Relaxed point defects in CsRbSiTe3 (C2/m)

Each is one defect in a periodic cell, named by the atoms that it adds and removes. Nearby atoms may have rearranged, and its site needn't be the most stable one. Unless it was free, the lattice is the bulk crystal's, which may come from another functional.

B in place of one Si atom (BCs8Rb8Si7Te24, charge -1), loosely relaxed in r2SCAN+rVV10:
48
Lattice="-5.9605 -7.6712 8.9778 5.9605 -7.6712 -8.9778 8.7875 -7.6712 8.7479" pbc="T T T"
Te 5.364 -7.542 -5.303
Te 8.213 -11.525 -3.773
Te 4.298 -11.5 -2.329
Si 6.708 -11.503 -1.829
Cs 3.98 -7.648 -1.647
Te 7.314 -13.381 -0.158
Te 7.319 -9.611 -0.164
Te 0.04 -5.849 0.144
Te 0.045 -13.694 0.283
Cs 10.998 -15.318 1.388
Cs 3.373 -11.549 1.383
Si 7.982 -11.494 1.481
Cs 3.252 -3.777 1.451
Si 0.683 -7.773 1.705
Te 10.418 -11.487 1.846
B 0.808 -14.853 2.078
Te 3.121 -7.753 2.066
Te 2.911 -15.31 2.157
Rb 6.404 -15.299 3.153
Rb -0.903 -11.492 3.244
Rb 6.505 -7.631 3.189
Rb -0.816 -3.606 3.15
Te 6.536 -11.482 3.468
Te -0.734 -7.759 3.716
Te 9.547 -15.296 5.101
Te 2.203 -11.53 5.201
Rb 9.687 -11.484 5.334
Rb 9.593 -19.198 5.537
Rb 2.381 -7.692 5.611
Rb 2.367 -15.356 5.687
Te 5.735 -15.243 6.736
Te 5.766 -7.54 6.707
Te -1.66 -11.487 6.787
Si 8.163 -15.317 7.136
Cs 5.461 -19.106 7.227
Si 0.766 -11.497 7.194
Si 8.196 -7.849 7.221
Cs 5.307 -11.401 7.265
Cs -2.117 -7.662 7.459
Te 8.678 -9.962 8.404
Te 8.794 -17.279 8.702
Te 1.418 -9.594 8.836
Te 1.422 -13.365 8.877
Cs 4.854 -15.287 10.447
Si 2.038 -11.46 10.517
Te 4.453 -11.455 11.002
Te 0.532 -11.444 12.461
Te 3.625 -15.235 14.137

B in place of one Si atom (BCs8Rb8Si7Te24, charge +1), relaxed in r2SCAN+rVV10:
48
Lattice="-5.9605 -7.6712 8.9778 5.9605 -7.6712 -8.9778 8.7875 -7.6712 8.7479" pbc="T T T"
Te 5.323 -7.027 -6.368
Te 8.126 -11.33 -3.767
Te 4.276 -11.585 -2.235
Si 6.694 -11.463 -1.767
Cs 3.816 -7.798 -1.434
Te 7.321 -13.347 -0.093
Te 7.33 -9.602 -0.09
Te 0.086 -9.592 -0.006
Te 0.04 -5.834 -0.013
Te 0.326 -1.965 0.021
Te 0.077 -13.676 0.125
B 1.041 -15.604 1.343
Cs 10.379 -15.423 1.423
Cs 3.506 -4.056 1.439
Cs 3.5 -11.704 1.515
Si 8.035 -11.475 1.555
Si 0.656 -7.688 1.679
Te 10.475 -11.559 1.941
Te 3.081 -15.622 2.049
Te 3.05 -7.858 2.208
Rb 6.41 -15.264 3.195
Rb -0.87 -3.821 3.185
Rb -0.825 -11.067 3.296
Rb 6.484 -7.574 3.276
Te 6.628 -11.389 3.574
Te -0.832 -7.486 3.635
Te 9.538 -15.16 5.102
Te 2.272 -11.395 5.244
Rb 9.656 -18.828 5.443
Rb 2.267 -15.189 5.531
Rb 9.728 -11.37 5.478
Rb 2.231 -7.556 5.665
Te 5.712 -15.577 6.715
Te -1.61 -11.735 6.708
Te 5.646 -8.015 6.827
Si 8.131 -15.38 7.109
Cs 5.36 -19.364 7.217
Si 0.796 -11.541 7.205
Si 8.036 -7.875 7.247
Cs 5.424 -11.797 7.289
Cs -1.904 -7.846 7.404
Te 1.438 -13.399 8.895
Te 1.316 -9.644 8.88
Cs 4.725 -15.383 10.372
Si 2.045 -11.495 10.538
Te 4.475 -11.55 10.959
Te 0.613 -11.414 12.533
Te 3.571 -14.876 14.393

B in place of one Si atom (BCs22Rb22Si21Te66, atomic moments summing to 0.5 μB), relaxed in r2SCAN+rVV10:
132
Lattice="-16.1615 -3.8356 -8.633 -5.9605 -15.3423 8.9778 -4.5469 3.8356 17.8407" pbc="T T T"
B -15.575 -3.831 -7.29
Te -13.478 -3.812 -6.437
Rb -16.939 -7.655 -5.411
Te -16.535 -3.825 -5.235
Te -13.868 -7.642 -3.336
Rb -13.784 -3.829 -2.815
Te -17.79 -7.685 -1.92
Te -10.409 -3.818 -1.897
Si -7.974 -3.816 -1.541
Si -15.385 -7.671 -1.404
Cs -18.081 -3.842 -1.387
Cs -18.133 -11.541 -1.261
Te -7.274 -5.702 0.091
Te -7.273 -1.923 0.082
Te -14.796 -9.562 0.271
Te -14.836 -5.779 0.286
Te -14.819 -1.879 0.32
Cs -11.411 -11.504 1.737
Cs -18.672 -7.69 1.782
Cs -11.435 -3.806 1.776
Si -6.672 -3.807 1.758
Cs -18.788 -15.354 1.85
Si -14.118 -7.669 1.909
Te -4.254 -3.787 2.22
Te -11.688 -7.646 2.287
Te -19.038 -3.844 2.337
Te -19.043 -11.539 2.429
Rb -8.252 -7.66 3.369
Rb -15.631 -11.524 3.533
Rb -15.66 -3.823 3.54
Te -8.172 -3.82 3.705
Te -15.599 -15.354 3.883
Te -15.539 -7.671 3.912
Te -5.156 -7.695 5.336
Te -5.152 -0.012 5.279
Te -12.521 -11.516 5.475
Te -12.549 -3.822 5.473
Te -19.89 -7.657 5.57
Te -19.812 -15.376 5.662
Rb -5.079 -3.861 5.71
Rb -12.466 -15.339 5.809
Rb -12.435 -7.677 5.836
Rb -19.839 -3.796 5.902
Rb -12.462 -0.002 5.869
Rb -19.81 -11.513 5.958
Te -9.046 -15.363 6.841
Te -9.02 -7.698 6.898
Te -9.015 -0.018 6.851
Te -16.427 -3.813 7.043
Te -16.382 -11.518 7.065
Si -6.597 -7.692 7.327
Si -6.589 -0.011 7.28
Cs -9.312 -11.554 7.514
Si -13.955 -11.516 7.47
Si -21.35 -7.661 7.548
Cs -9.335 -3.856 7.463
Si -14.003 -3.822 7.454
Si -21.332 -15.346 7.592
Cs -16.694 -7.663 7.62
Cs -16.604 -15.331 7.664
Cs -16.906 -0.013 7.735
Te -5.951 -1.902 8.931
Te -5.923 -13.557 8.969
Te -5.949 -9.593 8.968
Te -5.947 -5.807 8.988
Te -13.263 -13.405 9.105
Te -13.302 -9.622 9.116
Te -13.342 -5.719 9.089
Te -13.385 -1.927 9.109
Te -20.709 -9.552 9.212
Te -20.719 -5.763 9.201
Te -20.651 -1.787 9.206
Te -20.757 -13.448 9.26
Cs -9.983 0.002 10.539
Cs -9.689 -15.325 10.558
Cs -9.943 -7.681 10.582
Si -5.305 -7.706 10.632
Si -5.306 -0.004 10.581
Cs -17.345 -11.499 10.735
Cs -17.368 -3.8 10.712
Si -12.705 -3.824 10.74
Si -12.653 -11.515 10.767
Si -20.088 -15.322 10.925
Si -20.065 -7.653 10.854
Te -10.28 -3.825 11.142
Te -10.229 -11.516 11.199
Te -17.658 -15.323 11.313
Te -17.641 -7.65 11.288
Rb -6.733 -11.519 12.205
Rb -6.831 -3.852 12.234
Rb -14.199 -15.342 12.316
Rb -14.222 -7.672 12.366
Rb -14.373 0.004 12.363
Rb -21.599 -11.487 12.507
Te -6.747 -7.717 12.624
Te -6.766 -0.003 12.56
Te -14.123 -11.518 12.736
Te -14.156 -3.817 12.725
Te -21.514 -15.327 12.924
Te -21.497 -7.646 12.854
Te -11.176 0.016 14.247
Te -11.122 -7.673 14.311
Te -18.508 -11.525 14.469
Rb -11.023 -11.506 14.692
Rb -11.034 -3.831 14.661
Rb -18.403 -7.667 14.822
Te -7.572 -11.513 15.695
Te -7.612 -3.833 15.755
Te -14.981 -7.687 15.903
Te -22.397 -11.55 16.011
Si -12.554 -7.678 16.31
Si -19.977 -11.529 16.439
Cs -7.938 -7.676 16.357
Cs -7.974 0.016 16.35
Cs -15.289 -11.525 16.464
Cs -15.178 -3.837 16.471
Te -11.911 -13.456 17.901
Te -11.89 -5.777 17.944
Te -11.881 -9.564 17.956
Te -19.367 -13.419 18.103
Te -19.345 -9.627 18.082
Cs -8.448 -11.498 19.398
Cs -8.512 -3.802 19.448
Si -11.263 -7.665 19.612
Si -18.701 -11.517 19.732
Te -8.842 -7.651 20.042
Te -16.276 -11.511 20.134
Rb -12.83 -11.504 21.167
Te -12.738 -7.661 21.579
Te -9.731 -11.511 23.075
Rb -9.649 -7.718 23.556
Si -11.159 -11.515 25.084
